Relaxed point defects in Ca4TeS3 (P21/m)

Each is one defect in a periodic cell, named by the atoms that it adds and removes. Nearby atoms may have rearranged, and its site needn't be the most stable one. Unless it was free, the lattice is the bulk crystal's, which may come from another functional.

Te in place of one Ca atom (Ca31S24Te9, charge -3, atomic moments summing to 0.6 μB), relaxed in r2SCAN+rVV10:
64
Lattice="2.3899 8.2505 -6.7668 2.3899 -8.2505 -6.7668 -11.9148 0 -6.7543" pbc="T T T"
Ca -7.659 1.034 -18.229
S -6.702 -1.273 -16.933
Te -4.481 1.081 -15.628
Ca -5.239 -3.015 -15.174
Ca -1.988 -0.91 -15.131
Te -7.603 1.03 -13.57
Te -7.719 -7.217 -13.484
Te -7.724 -3.167 -13.457
S -0.645 -3.087 -13.543
Te 2.93 -1.002 -13.523
S -0.689 1.033 -13.502
Te -7.717 5.233 -13.461
S -4.113 -1.324 -13.204
S -4.112 3.395 -13.179
Ca -3.159 1.035 -12.032
Ca -2.981 -3.251 -11.81
Ca 0.419 -1.044 -11.822
Ca 0.415 3.112 -11.822
Ca -2.982 5.329 -11.807
Ca -6.412 -1.064 -11.68
Ca -10.009 1.031 -11.653
Ca -6.412 3.129 -11.674
Ca -10.173 5.073 -11.655
Ca -6.491 -5.3 -11.438
Ca -6.511 7.359 -11.429
S -4.63 -7.252 -10.472
S -1.783 -5.176 -10.199
S -9.108 -4.908 -10.183
S 1.66 -3.12 -10.192
S -1.877 -1.054 -10.204
S 1.682 1.033 -10.211
S -1.877 3.124 -10.198
S 1.658 5.187 -10.192
S -8.872 -1.009 -10.07
S -5.278 1.031 -10.085
S -8.871 3.07 -10.067
S -5.301 -3.164 -10.037
S -5.312 5.231 -10.026
Ca 2.946 -5.17 -8.668
Ca -0.74 1.036 -8.709
Ca -0.787 -7.219 -8.612
Ca -0.774 -3.117 -8.599
Ca 2.985 -1.054 -8.648
Ca 2.981 3.12 -8.649
Ca -0.773 5.184 -8.596
Ca -4.147 -1.082 -8.458
Ca -7.601 1.023 -8.456
Ca -4.15 3.146 -8.457
Ca -4.364 -5.274 -8.376
Ca -7.618 -3.204 -8.415
S -6.446 -1.014 -6.856
S -2.897 1.034 -6.897
Te 0.537 -5.181 -6.757
S -3.032 -3.099 -6.778
Te 0.539 -0.99 -6.822
S -6.453 3.072 -6.844
Te 0.54 3.059 -6.813
Ca -5.146 1.033 -5.402
Ca -1.916 -1.043 -5.065
Ca -1.919 3.111 -5.063
Ca 1.732 -2.999 -4.905
S -0.66 1.034 -3.463
S -4.16 -1.01 -3.432
Ca 0.558 -1.015 -1.902

Ca in place of one S atom (Ca33S23Te8, charge +2), loosely relaxed in r2SCAN+rVV10:
64
Lattice="2.3899 8.2505 -6.7668 2.3899 -8.2505 -6.7668 -11.9148 0 -6.7543" pbc="T T T"
Ca -7.643 1.031 -18.442
S -6.445 -1.014 -16.86
S -6.446 3.076 -16.86
Ca -5.215 -3.082 -15.238
Ca -1.814 -1.016 -15.185
Ca -5.211 1.032 -15.244
S -0.667 1.032 -13.565
Te -7.717 -3.076 -13.516
S -0.68 -3.056 -13.537
S -4.128 -1.025 -13.53
Te -7.7 1.033 -13.466
S -4.129 3.087 -13.529
Te -7.719 5.14 -13.516
Ca -3.053 -3.086 -11.913
Ca 0.469 -0.966 -11.913
Ca -3.025 1.031 -11.918
Ca 0.469 3.028 -11.911
Ca -3.054 5.147 -11.912
Ca -6.409 -5.153 -11.7
Ca -6.39 -1.044 -11.678
Ca -6.391 3.108 -11.678
Ca -6.409 7.214 -11.7
Ca -10.068 -3.135 -11.595
Ca -10.069 5.197 -11.595
Ca -10.042 1.031 -11.55
S 1.821 1.031 -10.292
S -1.912 -5.123 -10.193
S -1.857 -1.044 -10.25
S -1.857 3.105 -10.248
S -1.912 7.187 -10.194
S -5.276 -7.22 -10.111
S -5.269 -3.091 -10.082
S 1.761 -2.914 -10.101
S -8.854 -1.047 -10.093
S -5.255 1.032 -10.099
S -8.854 3.109 -10.094
S 1.762 4.975 -10.101
S -5.269 5.154 -10.082
Ca -0.514 1.029 -9.03
Ca 2.992 -5.121 -8.678
Ca -0.789 -7.219 -8.632
Ca 3.025 -0.971 -8.635
Ca 3.025 3.033 -8.634
Ca -7.605 -3.108 -8.471
Ca -0.849 -3.06 -8.542
Ca -7.567 1.031 -8.483
Ca -0.847 5.123 -8.543
Ca -4.205 -5.172 -8.417
Ca -4.186 -1.037 -8.44
Ca -4.186 3.101 -8.44
Te 0.574 -5.139 -6.834
S -3.073 -3.133 -6.767
S -6.496 -1.028 -6.768
Te -10.079 1.028 -6.815
S -6.497 3.09 -6.769
Te 0.574 7.202 -6.834
Te 0.448 -0.993 -6.734
Te 0.447 3.055 -6.735
Ca -1.713 1.031 -6.145
Ca -5.454 1.032 -5.111
Ca -1.975 -1.588 -4.773
Ca -1.974 3.65 -4.772
S -0.809 1.032 -3.55
Ca 0.601 -1.069 -1.913

Ca in place of one S atom (Ca33S23Te8, charge +4), loosely relaxed in r2SCAN+rVV10:
64
Lattice="2.3899 8.2505 -6.7668 2.3899 -8.2505 -6.7668 -11.9148 0 -6.7543" pbc="T T T"
Ca -7.674 1.03 -18.355
S -6.44 -0.993 -16.837
S -6.443 3.057 -16.836
Ca -8.817 -4.919 -15.324
Ca -5.167 1.031 -15.286
Ca -5.174 -3.037 -15.233
Ca -1.898 -0.942 -15.249
S -0.708 -2.836 -13.749
S -4.106 -0.998 -13.527
Te -7.568 1.03 -13.476
S -0.754 1.033 -13.52
S -4.105 3.063 -13.529
Te -7.675 -2.986 -13.446
Te -7.679 5.052 -13.446
Ca -3.039 -3.049 -11.957
Ca -3.036 5.112 -11.955
Ca 0.437 -4.159 -11.897
Ca -3.049 1.032 -11.855
Ca -6.407 -5.168 -11.754
Ca 0.462 -0.824 -11.795
Ca 0.46 2.891 -11.793
Ca -6.407 7.231 -11.754
Ca -6.318 -1.031 -11.623
Ca -6.317 3.094 -11.623
Ca -10.036 -3.154 -11.536
Ca -9.714 1.033 -11.514
Ca -10.036 5.219 -11.532
S -1.444 -5.33 -10.37
S -5.227 -7.219 -10.21
S -1.831 -1.084 -10.209
S -1.834 3.146 -10.209
S -5.23 -3.162 -10.138
S -5.248 1.031 -10.069
S 1.687 1.033 -10.105
S -5.23 5.225 -10.137
S 1.765 -2.869 -10.036
S -8.799 -1.079 -10.022
S -8.798 3.143 -10.02
S 1.767 4.933 -10.035
Ca -0.722 -3.085 -8.579
Ca -11.206 -1.268 -8.557
Ca 3.001 -0.925 -8.563
Ca -0.804 1.033 -8.617
Ca 3.001 2.988 -8.56
Ca -0.721 5.148 -8.585
Ca -4.286 -5.245 -8.485
Ca -7.563 -3.148 -8.467
Ca -4.175 -1.109 -8.471
Ca -4.175 3.171 -8.47
Ca -7.539 1.031 -8.423
Ca -0.989 -7.218 -8.344
S -3.101 -3.353 -6.984
S -3.135 1.03 -7.005
Te -10.166 1.031 -6.881
Te 0.588 -5.156 -6.798
S -6.477 -1.064 -6.766
S -6.479 3.128 -6.768
Te 0.589 7.215 -6.8
Te 0.413 -0.885 -6.417
Te 0.408 2.953 -6.413
Ca -5.383 1.033 -5.242
Ca -1.957 -2.029 -5.13
Ca -1.818 1.031 -4.81
S -3.838 -0.855 -3.602

Ca in place of one S atom (Ca33S23Te8, charge +3, atomic moments summing to 0.2 μB), relaxed in r2SCAN+rVV10:
64
Lattice="2.3899 8.2505 -6.7668 2.3899 -8.2505 -6.7668 -11.9148 0 -6.7543" pbc="T T T"
Ca -7.634 1.031 -18.451
S -6.441 -1.01 -16.859
S -2.913 1.031 -16.872
S -6.442 3.072 -16.859
Ca -5.224 -3.076 -15.24
Ca -1.826 -1.005 -15.187
Ca -5.22 1.031 -15.237
S -0.669 1.031 -13.564
Te -7.72 -3.067 -13.513
S -0.688 -3.075 -13.547
S -4.133 -1.028 -13.53
Te -7.699 1.033 -13.454
S -4.133 3.09 -13.531
Te -7.721 5.128 -13.513
Ca -3.064 -3.087 -11.921
Ca 0.472 -0.961 -11.913
Ca -3.035 1.031 -11.925
Ca 0.472 3.023 -11.912
Ca -3.064 5.149 -11.921
Ca -6.429 -5.157 -11.709
Ca -6.392 -1.047 -11.676
Ca -6.392 3.11 -11.676
Ca -6.429 7.219 -11.71
Ca -10.063 -3.146 -11.586
Ca -10.063 5.208 -11.586
Ca -10.017 1.031 -11.528
S 1.835 1.031 -10.305
S -1.897 -5.148 -10.236
S -1.867 -1.033 -10.227
S -1.867 3.095 -10.226
S -5.282 -3.117 -10.098
S 1.765 -2.891 -10.081
S -8.853 -1.053 -10.091
S -5.235 1.032 -10.077
S -8.853 3.114 -10.091
S 1.766 4.953 -10.081
S -5.281 5.18 -10.098
Ca -0.475 1.03 -9.044
Ca 2.996 -5.112 -8.665
Ca -0.789 -7.219 -8.621
Ca 3.045 -0.957 -8.636
Ca 3.045 3.019 -8.638
Ca -7.614 -3.113 -8.473
Ca -0.844 -3.069 -8.55
Ca -4.223 -1.106 -8.502
Ca -7.563 1.031 -8.485
Ca -4.223 3.17 -8.502
Ca -0.843 5.131 -8.55
Ca -4.215 -5.182 -8.42
Te 0.571 -5.135 -6.83
S -3.079 -3.113 -6.778
S -6.469 -1.014 -6.776
Te -10.072 1.03 -6.824
S -6.469 3.075 -6.776
Te 0.572 7.199 -6.831
Te 0.425 -0.986 -6.733
Te 0.427 3.049 -6.735
Ca -1.63 1.032 -6.069
Ca -5.53 1.03 -5.067
Ca -1.952 -1.637 -4.758
Ca -1.951 3.7 -4.759
S -4.287 -1.041 -3.469
S -0.812 1.033 -3.536
Ca 0.606 -1.078 -1.9

Ca in place of one S atom (Ca33S23Te8, charge +1, atomic moments summing to 0.3 μB), relaxed in r2SCAN+rVV10:
64
Lattice="2.3899 8.2505 -6.7668 2.3899 -8.2505 -6.7668 -11.9148 0 -6.7543" pbc="T T T"
Ca -7.65 1.031 -18.432
S -6.443 -1.023 -16.86
S -2.882 1.031 -16.855
Ca -5.197 -3.099 -15.238
Ca -1.809 -1.034 -15.176
Ca -5.21 1.031 -15.244
S -0.659 1.032 -13.573
Te -7.717 -3.088 -13.522
S -0.683 -3.072 -13.526
S -4.134 -1.028 -13.53
Te -7.701 1.031 -13.486
S -4.134 3.09 -13.53
Te -7.717 5.15 -13.522
Ca -3.05 -3.085 -11.904
Ca 0.464 -0.978 -11.908
Ca -3.015 1.031 -11.914
Ca 0.463 3.04 -11.906
Ca -3.051 5.146 -11.901
Ca -6.382 -5.166 -11.7
Ca -6.387 -1.04 -11.677
Ca -6.388 3.102 -11.677
Ca -6.382 7.227 -11.699
Ca -10.085 -3.129 -11.601
Ca -10.041 1.032 -11.56
Ca -10.085 5.191 -11.601
S -1.846 -1.061 -10.291
S 1.804 1.031 -10.297
S -1.845 3.122 -10.289
S -8.834 -5.166 -10.093
S -1.952 -5.07 -10.135
S -5.276 -3.086 -10.091
S 1.747 -2.939 -10.103
S -8.852 -1.046 -10.095
S -5.265 1.031 -10.11
S -8.852 3.107 -10.094
S 1.746 5.002 -10.103
S -5.276 5.147 -10.091
S -1.952 7.132 -10.135
Ca -0.561 1.031 -9.025
Ca -0.782 -7.219 -8.697
Ca 2.975 -5.145 -8.691
Ca 3.002 -0.977 -8.643
Ca 3.001 3.039 -8.643
Ca -7.586 -3.09 -8.47
Ca -0.849 -3.045 -8.544
Ca -4.138 -1.012 -8.453
Ca -7.559 1.031 -8.468
Ca -4.137 3.076 -8.451
Ca -0.849 5.107 -8.543
Ca -4.199 -5.153 -8.409
Te 0.566 -5.152 -6.834
S -3.074 -3.116 -6.757
S -6.47 -1.021 -6.764
Te -10.08 1.029 -6.798
S -6.471 3.082 -6.765
Te 0.567 7.216 -6.835
Te 0.451 -0.988 -6.73
Te 0.448 3.052 -6.73
Ca -1.715 1.031 -6.18
Ca -5.384 1.03 -5.065
Ca -2.024 -1.537 -4.763
Ca -2.025 3.601 -4.76
S -0.754 1.034 -3.541
Ca 0.586 -1.045 -1.925

Ca in place of one Te atom (Ca33S24Te7, charge +2), loosely relaxed in r2SCAN+rVV10:
64
Lattice="2.3899 8.2505 -6.7668 2.3899 -8.2505 -6.7668 -11.9148 0 -6.7543" pbc="T T T"
Ca -7.894 1.031 -17.944
S -6.43 -1.026 -16.834
S -6.431 3.089 -16.835
Ca -5.137 -3.098 -15.243
Ca -1.742 -1.042 -15.178
Ca -5.144 1.031 -15.213
Ca -8.732 -7.206 -13.84
Te -7.664 -3.247 -13.568
S -0.613 -3.076 -13.551
S -0.619 1.033 -13.566
Te -7.665 5.292 -13.562
S -4.078 -1.038 -13.525
Te -7.671 1.03 -13.536
S -4.077 3.099 -13.524
Ca -2.969 -3.083 -11.887
Ca 0.435 -0.97 -11.866
Ca -2.988 1.031 -11.875
Ca 0.437 3.037 -11.863
Ca -2.969 5.146 -11.887
Ca -6.32 -5.222 -11.67
Ca -10.003 -3.158 -11.652
Ca -6.357 -1.057 -11.718
Ca -6.356 3.115 -11.714
Ca -10.003 5.222 -11.652
Ca -6.326 7.285 -11.675
Ca -10.027 1.03 -11.595
S 1.656 -2.933 -10.305
S 1.66 5.002 -10.3
S -1.839 -5.15 -10.188
S -1.86 -1.024 -10.195
S -1.86 3.088 -10.194
S -5.22 -7.22 -10.072
S -5.247 -3.112 -10.123
S -8.802 -1.057 -10.107
S -5.283 1.03 -10.094
S 1.601 1.031 -10.101
S -8.805 3.115 -10.106
S -5.247 5.177 -10.124
Ca 2.931 -4.838 -9.047
Ca -0.757 -7.22 -8.63
Ca -0.751 -3.076 -8.6
Ca 2.925 -1.053 -8.589
Ca 2.925 3.113 -8.588
Ca -0.748 5.14 -8.6
Ca -7.528 -3.091 -8.474
Ca -0.785 1.032 -8.546
Ca -4.132 -5.145 -8.411
Ca -4.142 -1.031 -8.426
Ca -7.581 1.03 -8.438
Ca -4.142 3.094 -8.428
Te 0.733 -5.244 -6.788
S -3.003 -3.11 -6.783
S -6.473 -1.019 -6.753
S -6.474 3.081 -6.754
Te 0.736 7.307 -6.787
Te 0.561 -1.055 -6.694
S -3.027 1.032 -6.743
Te 0.56 3.117 -6.694
Ca -1.985 -1.068 -5.089
Ca -5.364 1.031 -5.119
Ca -1.988 3.133 -5.093
S -4.229 -1.037 -3.421
S -0.537 1.03 -3.266
Ca 0.551 -1.348 -2.267

Ca in place of one Te atom (Ca33S24Te7, charge +4), loosely relaxed in r2SCAN+rVV10:
64
Lattice="2.3899 8.2505 -6.7668 2.3899 -8.2505 -6.7668 -11.9148 0 -6.7543" pbc="T T T"
Ca -7.96 1.037 -17.919
S -6.387 -0.979 -16.894
Ca -5.117 -3.108 -15.223
Ca -1.734 -1.046 -15.165
Ca -5.133 1.035 -15.208
Ca -9.009 -7.252 -14.07
Te -7.649 -3.317 -13.567
S -0.627 1.031 -13.585
Te -7.664 5.417 -13.568
S -0.626 -3.072 -13.548
S -4.079 -1.045 -13.532
Te -7.661 1.039 -13.541
S -4.083 3.115 -13.531
Ca -2.953 -3.065 -11.876
Ca 0.396 -0.952 -11.856
Ca -2.974 1.033 -11.883
Ca 0.396 3.008 -11.861
Ca -2.953 5.131 -11.879
Ca -6.332 -1.046 -11.735
Ca -6.335 3.125 -11.736
Ca -6.235 -5.071 -11.55
Ca -9.981 -3.176 -11.648
Ca -9.999 1.035 -11.593
Ca -9.99 5.239 -11.639
Ca -6.23 7.143 -11.544
S 1.64 -2.876 -10.314
S 1.634 4.93 -10.326
S -1.837 -5.142 -10.178
S -1.867 -1.015 -10.179
S -1.868 3.078 -10.183
S -1.838 7.207 -10.181
S -5.253 -7.214 -10.122
S -8.778 -5.195 -10.119
S -5.219 -3.048 -10.076
S -5.234 1.037 -10.135
S 1.576 1.031 -10.07
S -5.215 5.116 -10.077
S -8.806 -1.015 -10.047
S -8.805 3.085 -10.046
Ca 2.914 -4.744 -9.089
Ca -0.809 -7.22 -8.627
Ca -0.763 -3.056 -8.596
Ca 2.903 -1.038 -8.567
Ca 2.902 3.11 -8.567
Ca -0.767 5.116 -8.599
Ca -7.512 -3.07 -8.453
Ca -7.417 1.036 -8.547
Ca -0.793 1.032 -8.514
Ca -4.125 -5.137 -8.398
Ca -4.121 -1.006 -8.405
Ca -4.12 3.073 -8.403
Te 0.735 -5.247 -6.783
S -3.012 -3.116 -6.783
Te 0.717 7.294 -6.786
S -6.526 -0.974 -6.736
S -3.016 1.033 -6.703
S -6.527 3.045 -6.737
Te 0.563 -1.062 -6.645
Te 0.562 3.123 -6.643
Ca -2.016 -1.118 -5.105
Ca -5.351 1.035 -5.102
Ca -2.013 3.183 -5.099
S -0.416 1.032 -3.14
Ca 0.517 -1.448 -2.356

Ca in place of one Te atom (Ca33S24Te7, charge +3, atomic moments summing to 0.2 μB), loosely relaxed in r2SCAN+rVV10:
64
Lattice="2.3899 8.2505 -6.7668 2.3899 -8.2505 -6.7668 -11.9148 0 -6.7543" pbc="T T T"
Ca -7.903 1.032 -17.95
S -6.413 -1.01 -16.853
Ca -5.123 -3.097 -15.233
Ca -1.743 -1.046 -15.185
Ca -5.14 1.031 -15.204
Ca -8.9 -7.214 -14.036
Te -7.656 -3.251 -13.567
S -0.624 -3.071 -13.555
S -0.629 1.032 -13.584
Te -7.654 5.307 -13.563
S -4.073 -1.039 -13.524
Te -7.661 1.03 -13.532
S -4.073 3.101 -13.524
Ca -2.97 -3.079 -11.884
Ca 0.414 -0.954 -11.872
Ca -2.989 1.032 -11.871
Ca 0.415 3.018 -11.87
Ca -2.969 5.142 -11.884
Ca -6.344 -1.052 -11.719
Ca -6.344 3.112 -11.717
Ca -6.301 -5.19 -11.65
Ca -9.989 -3.166 -11.648
Ca -10.002 1.03 -11.595
Ca -9.99 5.229 -11.649
Ca -6.302 7.253 -11.65
S 1.639 -2.889 -10.319
S 1.641 4.955 -10.318
S -1.831 -5.149 -10.186
S -1.864 -1.024 -10.193
S -1.863 3.088 -10.192
S -5.234 -7.219 -10.088
S -8.802 -5.179 -10.086
S -5.243 -3.101 -10.118
S -8.81 -1.035 -10.06
S -5.273 1.031 -10.099
S 1.597 1.031 -10.1
S -8.812 3.094 -10.059
S -5.243 5.164 -10.118
Ca 2.922 -4.748 -9.068
Ca -0.777 -7.219 -8.623
Ca -0.761 -3.066 -8.598
Ca 2.916 -1.03 -8.583
Ca 2.916 3.092 -8.583
Ca -0.759 5.13 -8.597
Ca -7.513 -3.092 -8.465
Ca -7.513 1.031 -8.453
Ca -0.791 1.031 -8.537
Ca -4.133 -5.141 -8.417
Ca -4.136 -1.024 -8.423
Ca -4.136 3.087 -8.424
Te 0.736 -5.236 -6.786
S -3.013 -3.116 -6.787
Te 0.738 7.302 -6.785
Te 0.56 -1.051 -6.671
S -6.485 -1.008 -6.747
S -3.019 1.032 -6.719
S -6.485 3.07 -6.747
Te 0.559 3.11 -6.671
Ca -2.001 -1.106 -5.104
Ca -5.359 1.031 -5.11
Ca -2.003 3.171 -5.106
S -4.219 -1.038 -3.419
S -0.427 1.03 -3.168
Ca 0.536 -1.44 -2.294

Ca in place of one Te atom (Ca33S24Te7, charge +1, atomic moments summing to 0.3 μB), relaxed in r2SCAN+rVV10:
64
Lattice="2.3899 8.2505 -6.7668 2.3899 -8.2505 -6.7668 -11.9148 0 -6.7543" pbc="T T T"
Ca -7.844 1.032 -17.942
S -6.453 -1.049 -16.79
S -2.804 1.031 -16.816
S -6.452 3.111 -16.788
Ca -5.142 -3.1 -15.257
Ca -1.745 -1.039 -15.174
Ca -5.154 1.031 -15.226
Ca -8.733 -7.214 -13.777
Te -7.664 -3.276 -13.576
Te -7.665 5.333 -13.572
S -0.614 -3.082 -13.55
S -4.081 -1.04 -13.523
Te -7.679 1.029 -13.529
S -0.613 1.032 -13.549
S -4.082 3.102 -13.523
Ca -2.982 -3.097 -11.89
Ca 0.455 -0.984 -11.853
Ca -2.989 1.032 -11.875
Ca 0.455 3.048 -11.853
Ca -2.982 5.16 -11.889
Ca -6.354 -5.247 -11.651
Ca -10.003 -3.168 -11.651
Ca -6.364 -1.076 -11.716
Ca -6.364 3.136 -11.715
Ca -10.004 5.23 -11.651
Ca -6.355 7.31 -11.652
Ca -10.023 1.03 -11.541
S 1.672 -2.976 -10.297
S 1.675 5.04 -10.295
S -1.844 -5.145 -10.188
S -8.767 -1.109 -10.165
S -1.86 -1.032 -10.194
S -1.859 3.095 -10.193
S -8.767 3.17 -10.164
S -1.844 7.209 -10.188
S -5.237 -3.117 -10.111
S -5.286 1.031 -10.111
S 1.626 1.031 -10.099
S -5.237 5.181 -10.112
Ca 2.971 -4.927 -9.055
Ca -0.758 -7.219 -8.632
Ca -0.731 -3.084 -8.592
Ca 2.939 -1.076 -8.592
Ca -0.775 1.031 -8.554
Ca 2.94 3.137 -8.59
Ca -0.729 5.148 -8.592
Ca -7.532 -3.088 -8.487
Ca -7.661 1.031 -8.477
Ca -4.135 -5.149 -8.407
Ca -4.161 -1.019 -8.426
Ca -4.162 3.082 -8.426
Te 0.731 -5.249 -6.789
S -3.004 -3.105 -6.782
S -6.492 -1.014 -6.758
S -3.026 1.032 -6.758
S -6.492 3.077 -6.758
Te 0.733 7.313 -6.789
Te 0.575 -1.045 -6.696
Te 0.575 3.106 -6.696
Ca -1.975 -1.046 -5.084
Ca -5.368 1.032 -5.129
Ca -1.977 3.111 -5.086
S -0.645 1.03 -3.359
Ca 0.585 -1.261 -2.285

One Ca vacancy (Ca63S48Te16, charge -2), relaxed in r2SCAN+rVV10:
127
Lattice="0 -16.501 0 14.3047 -8.2505 -0.0126 9.5249 0 13.5211" pbc="T T T"
Te 12.476 -21.702 0.012
Te 12.487 -17.531 -0.01
Te 1.765 -15.47 0.036
Te 12.487 -13.406 -0.01
Te 12.477 -9.235 0.012
Ca 6.524 -19.593 1.63
Ca 6.518 -15.469 1.621
Ca 6.523 -11.346 1.629
Ca 6.53 -7.219 1.631
Ca 9.977 -17.54 1.693
Ca 9.978 -13.393 1.694
Ca 9.992 -9.243 1.701
Ca 9.99 -5.193 1.7
Ca 3.067 -17.517 1.841
Ca 3.066 -13.425 1.84
Ca 3.126 -9.287 1.834
Ca 3.127 -5.154 1.834
Ca 13.754 -19.67 1.888
Ca 13.739 -15.47 1.901
Ca 13.755 -11.269 1.887
S 11.214 -19.591 3.302
S 7.648 -17.528 3.315
S 11.218 -15.469 3.309
S 7.649 -13.408 3.315
S 11.215 -11.346 3.303
S 7.617 -9.291 3.316
S 7.617 -5.147 3.317
S 14.992 -17.519 3.411
S 4.278 -15.47 3.425
S 14.992 -13.424 3.411
S 4.271 -11.333 3.424
S 4.254 -7.22 3.428
S 11.029 -7.219 3.359
S 4.272 -3.106 3.425
S 15.079 -21.548 3.478
S 15.08 -9.394 3.479
Ca 12.521 -21.745 4.68
Ca 12.522 -9.194 4.68
Ca 12.481 -17.553 4.813
Ca 12.481 -13.388 4.813
Ca 16.18 -23.722 4.928
Ca 8.774 -15.468 4.907
Ca 8.784 -11.331 4.903
Ca 8.75 -7.219 4.925
Ca 8.784 -3.104 4.902
Ca 16.239 -19.589 5.038
Ca 16.23 -15.473 5.03
Ca 16.239 -11.357 5.037
Ca 5.36 -13.404 5.107
Ca 5.369 -9.282 5.115
Ca 5.369 -5.154 5.115
Ca 5.36 -1.031 5.107
Te 13.712 -19.613 6.733
Te 10.086 -17.529 6.742
S 6.488 -15.467 6.742
Te 13.721 -15.47 6.738
Te 10.086 -13.409 6.742
S 6.487 -11.342 6.748
Te 13.713 -11.328 6.733
Te 10.113 -9.288 6.735
Te 13.735 -7.219 6.734
Te 10.113 -5.148 6.735
S 6.488 -3.091 6.748
S 17.346 -21.657 6.758
S 17.339 -17.521 6.764
S 17.339 -13.421 6.763
S 17.346 -9.284 6.758
S 6.469 -7.217 6.765
Ca 18.444 -23.72 8.373
Ca 18.454 -19.595 8.389
Ca 18.445 -15.469 8.406
Ca 18.454 -11.343 8.388
Ca 7.586 -13.403 8.472
Ca 7.598 -9.284 8.458
Ca 7.599 -5.146 8.458
Ca 7.586 -1.027 8.471
Ca 15.051 -21.658 8.558
Ca 15.028 -17.539 8.571
Ca 15.028 -13.403 8.572
Ca 15.051 -9.284 8.557
Ca 11.347 -7.22 8.645
Ca 11.34 -15.47 8.68
Ca 11.343 -11.349 8.667
Ca 11.343 -3.09 8.667
S 19.556 -21.659 10.064
S 19.573 -17.535 10.081
S 8.827 -15.469 10.059
S 19.573 -13.401 10.08
S 8.834 -11.343 10.074
S 19.557 -9.277 10.064
S 8.834 -7.218 10.072
S 8.836 -3.092 10.075
S 16.172 -19.594 10.17
S 12.597 -17.539 10.178
S 16.156 -15.471 10.177
S 12.597 -13.404 10.178
S 16.172 -11.346 10.169
S 12.604 -9.278 10.177
S 16.167 -7.22 10.17
S 12.604 -5.164 10.177
Ca 10.083 -9.284 11.59
Ca 10.084 -5.155 11.59
Ca 20.709 -19.633 11.704
Ca 10.064 -17.504 11.652
Ca 20.697 -15.468 11.675
Ca 10.061 -13.437 11.651
Ca 20.711 -11.304 11.705
Ca 20.706 -7.217 11.702
Ca 13.849 -19.593 11.79
Ca 13.793 -15.474 11.833
Ca 13.849 -11.354 11.79
Ca 13.847 -7.222 11.79
Ca 17.284 -17.529 11.861
Ca 17.284 -13.409 11.861
Ca 17.29 -9.284 11.861
Ca 17.29 -5.154 11.862
S 18.382 -19.587 13.501
S 14.952 -17.541 13.509
S 18.4 -15.468 13.5
S 14.951 -13.401 13.509
Te 11.358 -11.326 13.496
S 18.381 -11.35 13.5
S 14.942 -9.282 13.506
Te 11.348 -7.22 13.508
S 18.362 -7.219 13.485
S 14.942 -5.159 13.507
Te 11.359 -3.114 13.497
